Relaxed structures from a DFT study of Rh on C's site in C (Fd-3m)

They can include metastable forms and reference structures, such as a clean host or a free molecule. Learned potentials proposed many of the starting structures, and made any amorphous part.

A periodic cell (C255Rh, net moment 1 μB), relaxed in r2SCAN:
256
Lattice="-7.1201 7.1201 7.1201 7.1201 -7.1201 7.1201 7.1201 7.1201 -7.1201" pbc="T T T"
C 6.232 6.227 -6.214
C 7.12 5.339 -5.333
C 5.341 7.117 -5.331
C 6.226 4.448 -4.444
C 4.448 6.227 -4.443
C 3.559 3.556 -3.554
C 7.112 3.564 -3.559
C 5.337 5.339 -3.556
C 3.559 7.118 -3.557
C 2.672 2.67 -2.666
C 6.226 2.67 -2.668
C 9.74 2.719 -2.674
C 4.449 4.45 -2.667
C 7.994 4.465 -2.669
C 2.669 6.23 -2.668
C 6.226 6.233 -2.667
C 4.451 8.008 -2.668
C 2.679 9.78 -2.67
C 3.562 1.78 -1.778
C 7.115 1.781 -1.78
C 10.622 1.837 -1.803
C 1.793 3.572 -1.776
C 5.338 3.56 -1.779
C 8.873 3.586 -1.783
C 3.562 5.343 -1.778
C 7.112 5.347 -1.78
C 5.338 7.121 -1.779
C 3.564 8.895 -1.781
C 1.797 10.662 -1.783
C 2.676 0.891 -0.886
C 0.918 2.697 -0.884
C 4.451 2.67 -0.889
C 8.003 2.674 -0.892
C 2.676 4.457 -0.889
C 6.227 4.451 -0.89
C 4.45 6.231 -0.89
C 2.669 8.009 -0.892
C 6.228 8.009 -0.89
C 0.042 0.009 0.044
C 3.563 0.002 0.001
C 7.118 0 0
C 10.652 -0.019 0.038
C 1.794 1.785 0.01
C 5.34 1.777 -0.002
C 8.897 1.779 -0.001
C 0.006 3.572 0.007
C 3.563 3.562 0.001
C 7.118 3.558 -0.002
C 1.781 5.343 -0.001
C 5.339 5.34 -0.001
C 3.558 7.121 -0.003
C 7.119 7.12 -0.001
C 1.774 8.899 -0.007
C -0.001 10.674 0.001
C 2.675 -0.887 0.893
C 6.228 -0.888 0.889
C 9.762 -0.896 0.92
C 0.925 0.891 0.926
C 4.452 0.89 0.891
C 8.006 0.888 0.892
C 11.573 0.886 0.903
C -0.885 2.697 0.92
C 2.678 2.674 0.896
C 6.229 2.663 0.884
C 9.792 2.667 0.888
C 4.451 4.449 0.888
C 8.013 4.446 0.884
C 0.893 4.457 0.894
C 2.665 6.233 0.885
C 6.23 6.229 0.887
C 0.874 8.009 0.876
C 4.445 8.013 0.883
C 2.663 9.796 0.878
C 0.888 11.571 0.889
C 3.56 -1.773 1.776
C 7.116 -1.779 1.783
C 10.674 -1.79 1.796
C 1.797 0.003 1.799
C 5.34 0.001 1.78
C 8.886 -0.003 1.794
C 0.008 1.785 1.796
C 3.564 1.78 1.784
C 7.119 1.776 1.778
C 10.681 1.778 1.784
C 5.342 3.546 1.768
C -1.778 3.572 1.794
C 1.783 3.563 1.785
C 8.903 3.556 1.777
C -0.002 5.343 1.783
C 3.56 5.341 1.778
C 7.126 5.333 1.769
C 1.753 7.124 1.754
C 5.338 7.121 1.775
C -0.008 8.899 1.776
C 3.547 8.912 1.757
C -1.785 10.662 1.799
C 1.775 10.684 1.776
C 6.235 4.421 2.644
C 2.62 8.014 2.622
C 2.663 -2.657 2.665
C 6.226 -2.664 2.667
C 9.785 -2.675 2.679
C 0.891 -0.887 2.676
C 4.45 -0.887 2.67
C 8.002 -0.89 2.678
C -0.888 0.891 2.677
C 2.679 0.89 2.681
C 6.229 0.888 2.671
C 9.789 0.887 2.674
C -2.668 2.67 2.674
C 0.894 2.674 2.679
C 4.452 2.666 2.67
C 8.014 2.661 2.667
C -0.891 4.457 2.678
C 2.672 4.452 2.673
C -2.669 6.23 2.671
C 0.883 6.233 2.667
C 4.449 6.235 2.661
C -0.894 8.009 2.67
C 6.224 8.01 2.661
C -2.671 9.779 2.681
C 0.876 9.796 2.665
C 3.547 -3.537 3.549
C 5.358 5.303 3.533
C 3.502 7.143 3.504
C 1.756 8.912 3.549
C 7.118 -3.558 3.561
C 1.774 -1.773 3.561
C 5.338 -1.777 3.56
C 8.897 -1.781 3.565
C -0.001 0.002 3.564
C 3.564 0.002 3.565
C 7.116 -0.001 3.564
C -1.779 1.78 3.563
C 1.783 1.78 3.566
C 5.341 1.777 3.561
C 8.903 1.775 3.56
C 7.128 3.545 3.555
C -3.556 3.556 3.56
C -0.001 3.562 3.565
C 3.561 3.557 3.563
C -1.78 5.343 3.564
C 1.777 5.341 3.561
C -3.558 7.118 3.561
C -0.005 7.121 3.56
C -1.783 8.895 3.565
C 4.209 8.25 4.211
C 6.382 6.077 4.339
C 4.445 -2.662 4.447
C 6.232 2.663 4.449
C 8.045 4.414 4.45
C -4.445 6.227 4.449
C 0.881 8.013 4.447
C 6.224 -4.44 4.451
C 8.01 -2.667 4.453
C 2.669 -0.887 4.452
C 6.228 -0.889 4.451
C 0.889 0.89 4.453
C 4.451 0.889 4.452
C 8.009 0.887 4.45
C -0.891 2.67 4.452
C 2.668 2.666 4.454
C -2.668 4.45 4.45
C 0.886 4.449 4.453
C 4.453 4.437 4.455
C -0.892 6.231 4.451
C 2.659 6.235 4.451
C -2.67 8.008 4.453
C 5.338 -3.554 5.339
C 3.558 -1.777 5.34
C 7.119 -1.779 5.341
C 1.779 0.001 5.342
C 5.338 0 5.34
C 8.899 -0.001 5.34
C -0.004 1.777 5.342
C 3.559 1.777 5.342
C 7.119 1.776 5.339
C 1.766 3.546 5.344
C -1.78 3.56 5.34
C 5.341 3.551 5.343
C -3.557 5.339 5.339
C -0.002 5.34 5.341
C 7.162 5.297 5.332
C -5.332 7.117 5.343
C -1.781 7.121 5.34
C 1.773 7.121 5.339
Rh 5.269 7.19 5.27
C 7.156 -5.313 5.36
C 3.532 5.303 5.36
C 4.449 -4.44 6.226
C 2.665 -2.664 6.228
C 6.23 -2.666 6.232
C 0.888 -0.888 6.23
C 4.45 -0.889 6.229
C 8.008 -0.889 6.229
C 2.669 0.888 6.231
C 6.226 0.888 6.227
C -2.67 2.67 6.228
C 0.882 2.663 6.231
C 4.448 2.663 6.234
C 8.011 2.664 6.227
C -4.445 4.448 6.227
C 2.642 4.421 6.236
C 6.232 4.435 6.233
C -0.892 4.451 6.229
C -6.216 6.227 6.233
C -2.669 6.233 6.227
C 0.885 6.229 6.232
C -0.892 8.009 6.229
C 2.659 8.01 6.226
C 6.382 -6.118 6.384
C 4.337 6.077 6.384
C 3.56 -3.558 7.119
C 1.781 -1.779 7.118
C 5.339 -1.779 7.12
C 3.562 -0.001 7.118
C 7.112 0 7.113
C -1.782 1.781 7.117
C 1.777 1.776 7.121
C 5.337 1.776 7.121
C 3.553 3.545 7.13
C -3.56 3.564 7.113
C -0.004 3.558 7.119
C -5.335 5.339 7.121
C -1.782 5.347 7.113
C 1.767 5.333 7.128
C 5.358 -5.313 7.158
C 5.33 5.296 7.164
C 4.451 -2.667 8.012
C 2.676 -0.89 8.004
C 6.227 -0.889 8.009
C 0.89 0.888 8.008
C 4.449 0.887 8.011
C -0.894 2.674 8.005
C 2.665 2.661 8.016
C 6.226 2.664 8.013
C 0.882 4.446 8.015
C 4.448 4.414 8.046
C -2.67 4.465 7.996
C 3.563 -1.781 8.898
C 1.793 -0.003 8.888
C 5.338 -0.001 8.9
C -0.002 1.779 8.898
C 3.559 1.775 8.904
C -1.785 3.586 8.874
C 1.776 3.556 8.905
C -2.676 2.719 9.742
C 2.678 -2.675 9.787
C 0.918 -0.896 9.764
C 2.672 0.887 9.79
C 0.886 2.667 9.794
C -1.804 1.837 10.624
C 1.794 -1.79 10.675
C 0.036 -0.019 10.653
C 1.782 1.778 10.683
C 0.902 0.886 11.575

A periodic cell (C255Rh, charge -1), relaxed in r2SCAN:
256
Lattice="-7.1201 7.1201 7.1201 7.1201 -7.1201 7.1201 7.1201 7.1201 -7.1201" pbc="T T T"
C 7.106 5.35 -5.341
C 6.223 4.454 -4.45
C 4.448 6.232 -4.449
C 3.561 3.56 -3.558
C 7.111 3.564 -3.56
C 5.336 5.343 -3.559
C 3.562 7.123 -3.557
C 2.674 2.67 -2.668
C 9.769 2.684 -2.672
C 4.449 4.451 -2.669
C 7.995 4.46 -2.672
C 2.676 6.237 -2.668
C 6.224 6.234 -2.669
C 4.45 8.011 -2.667
C 2.673 9.785 -2.669
C 3.562 1.78 -1.78
C 7.116 1.779 -1.78
C 10.655 1.771 -1.763
C 1.789 3.564 -1.775
C 5.339 3.555 -1.784
C 8.889 3.563 -1.78
C 3.562 5.343 -1.777
C 7.114 5.339 -1.782
C 1.782 7.123 -1.777
C 5.338 7.121 -1.776
C 3.56 8.899 -1.776
C 2.675 0.891 -0.888
C 6.228 0.891 -0.89
C 9.766 0.892 -0.871
C 0.911 2.668 -0.871
C 4.45 2.669 -0.89
C 8.003 2.668 -0.888
C 6.227 4.438 -0.899
C 2.674 4.453 -0.886
C 0.892 6.235 -0.886
C 4.452 6.229 -0.886
C 2.668 8.013 -0.886
C 3.558 0.008 -0.002
C 7.116 0.001 0.003
C 10.675 -0.004 0.006
C 1.79 1.784 0.01
C 5.339 1.78 0.001
C 8.888 1.776 0.01
C 0.003 3.564 0.006
C 3.562 3.559 0.003
C 7.12 3.552 -0.002
C 1.782 5.343 0.005
C 5.345 5.317 -0.016
C -0.002 7.123 0.003
C 3.563 7.124 0.013
C 1.756 8.906 -0.016
C 2.66 -0.874 0.886
C 6.226 -0.884 0.889
C 9.787 -0.892 0.894
C 13.343 -0.888 0.89
C 0.887 0.896 0.89
C 4.449 0.893 0.891
C 8.003 0.89 0.896
C 11.568 0.889 0.89
C -0.89 2.671 0.89
C 2.674 2.67 0.896
C 6.229 2.667 0.891
C 9.791 2.664 0.89
C 4.452 4.444 0.889
C 8.018 4.434 0.886
C 0.891 4.452 0.894
C -0.891 6.235 0.896
C 2.672 6.233 0.898
C 6.239 6.185 0.857
C 0.883 8.013 0.889
C 4.459 8.02 0.905
C 2.624 9.801 0.857
C 0.873 11.579 0.886
C 7.116 -1.775 1.784
C 10.679 -1.781 1.783
C 3.537 -1.75 1.776
C 1.768 0.013 1.779
C 5.337 0.005 1.781
C 8.898 0 1.783
C 12.456 0.003 1.78
C -0.004 1.783 1.78
C 3.56 1.783 1.784
C 7.118 1.777 1.784
C 10.682 1.777 1.78
C 8.909 3.547 1.779
C -1.778 3.557 1.78
C 1.78 3.56 1.783
C 5.341 3.555 1.781
C -0.001 5.341 1.783
C 3.562 5.335 1.784
C 7.141 5.31 1.776
C -1.779 7.121 1.784
C 1.774 7.123 1.784
C 5.382 7.055 1.757
C -0.006 8.902 1.781
C 3.494 8.943 1.757
C -1.784 10.679 1.784
C 1.749 10.702 1.776
C 6.22 -2.654 2.674
C 9.793 -2.668 2.673
C 2.595 -2.596 2.677
C 0.863 -0.864 2.672
C 4.442 -0.878 2.669
C 8.011 -0.886 2.673
C -0.898 0.896 2.671
C 2.665 0.896 2.671
C 6.228 0.891 2.672
C 9.791 0.889 2.671
C -2.665 2.664 2.671
C 0.887 2.671 2.671
C 4.45 2.669 2.672
C 8.013 2.664 2.671
C -0.89 4.448 2.671
C 2.667 4.446 2.673
C 6.236 4.438 2.669
C -2.665 6.226 2.671
C 0.885 6.228 2.673
C 4.458 6.214 2.674
C -0.893 8.011 2.672
C 2.653 8.019 2.674
C -2.67 9.789 2.672
C 0.877 9.797 2.669
C 3.469 -3.47 3.543
C 7.145 -3.534 3.577
C 5.332 -1.769 3.563
C 8.911 -1.768 3.564
C 1.735 -1.736 3.557
C -0.015 0.014 3.56
C 3.555 0.008 3.56
C 7.119 0.002 3.562
C -1.781 1.78 3.562
C 1.776 1.783 3.561
C 5.339 1.78 3.56
C 8.902 1.777 3.561
C -3.547 3.546 3.56
C -0.004 3.557 3.563
C 3.558 3.558 3.562
C 7.123 3.552 3.56
C -1.778 5.337 3.561
C 1.767 5.328 3.564
C 5.346 5.329 3.563
C -3.554 7.116 3.56
C -0.003 7.119 3.562
C 3.533 7.094 3.577
C -1.781 8.9 3.56
C 1.768 8.907 3.563
C 4.435 -2.65 4.448
C 2.659 -0.877 4.448
C 4.45 0.893 4.448
C 6.228 2.667 4.448
C 8.019 4.436 4.448
C -4.438 6.22 4.448
C 6.243 6.21 4.448
C -2.668 8.011 4.448
C -0.894 9.789 4.448
C 8.032 -2.647 4.451
C 6.229 -0.885 4.452
C 0.885 0.895 4.452
C 8.01 0.89 4.451
C -0.892 2.669 4.453
C 2.668 2.67 4.451
C -2.666 4.446 4.452
C 0.882 4.443 4.452
C 4.449 4.444 4.452
C -0.891 6.229 4.451
C 2.646 6.207 4.451
C 0.883 8.01 4.452
C 6.325 -4.354 4.553
C 4.352 7.914 4.553
C 3.556 -1.77 5.34
C 7.123 -1.77 5.345
C 1.78 0.005 5.338
C 5.339 0.003 5.34
C -0.002 1.781 5.344
C 3.564 1.78 5.336
C 7.114 1.78 5.336
C -1.78 3.559 5.344
C 1.775 3.557 5.343
C 5.338 3.557 5.34
C 8.898 3.555 5.338
C -3.556 5.341 5.338
C -0.004 5.337 5.343
C 3.555 5.33 5.345
C 7.122 5.33 5.34
C -5.331 7.117 5.34
C -1.781 7.125 5.336
C 1.769 7.116 5.345
C 7.143 -5.331 5.357
C 5.348 -3.536 5.357
C 5.33 7.096 5.357
C 6.228 -6.229 6.228
C 4.45 -4.451 6.228
C 2.669 -2.67 6.227
C 6.227 -2.648 6.249
C 0.893 -0.894 6.224
C 4.45 -0.884 6.232
C -0.889 0.888 6.233
C 2.681 0.892 6.221
C 6.228 0.891 6.23
C -2.673 2.672 6.233
C 0.89 2.667 6.234
C 4.45 2.669 6.23
C 7.997 2.668 6.221
C 2.666 4.445 6.234
C 6.227 4.444 6.232
C -4.455 4.454 6.224
C -0.894 4.451 6.234
C -2.669 6.242 6.221
C 0.884 6.227 6.234
C 4.451 6.207 6.249
C 7.116 -7.117 7.117
C 5.339 -5.34 7.117
C 3.562 -3.563 7.117
C 1.785 -1.786 7.118
C 5.343 -1.769 7.13
C 0.01 -0.011 7.109
C 3.567 -0.001 7.118
C -1.781 1.78 7.13
C 1.802 1.774 7.104
C 5.339 1.78 7.121
C -3.573 3.571 7.109
C -0.005 3.556 7.133
C 3.56 3.557 7.123
C 7.111 3.561 7.118
C -5.347 5.346 7.118
C 1.776 5.337 7.125
C 5.335 5.329 7.13
C -1.787 5.363 7.104
C 4.455 -2.672 8.01
C 2.685 -0.899 8.006
C 0.934 0.879 7.977
C 4.452 0.89 8.011
C -0.901 2.66 8.025
C 2.675 2.667 8.009
C 6.226 2.67 8.011
C 0.886 4.447 8.018
C 4.449 4.444 8.016
C -2.682 4.495 7.977
C 3.572 -1.791 8.899
C 1.809 -0.022 8.896
C 0.064 1.737 8.877
C 3.564 1.778 8.901
C -1.824 3.625 8.877
C 1.784 3.557 8.905
C -0.625 0.624 9.649
C -2.937 2.936 9.649
C 2.695 -2.696 9.792
C 0.963 -0.964 9.797
C 2.681 0.883 9.789
C 0.905 2.661 9.794
Rh -1.781 1.78 10.453
C 1.823 -1.824 10.677
C 0.089 -0.09 10.663
C 1.79 1.773 10.683
C 0.909 0.876 11.568
C 0.889 -0.89 13.348
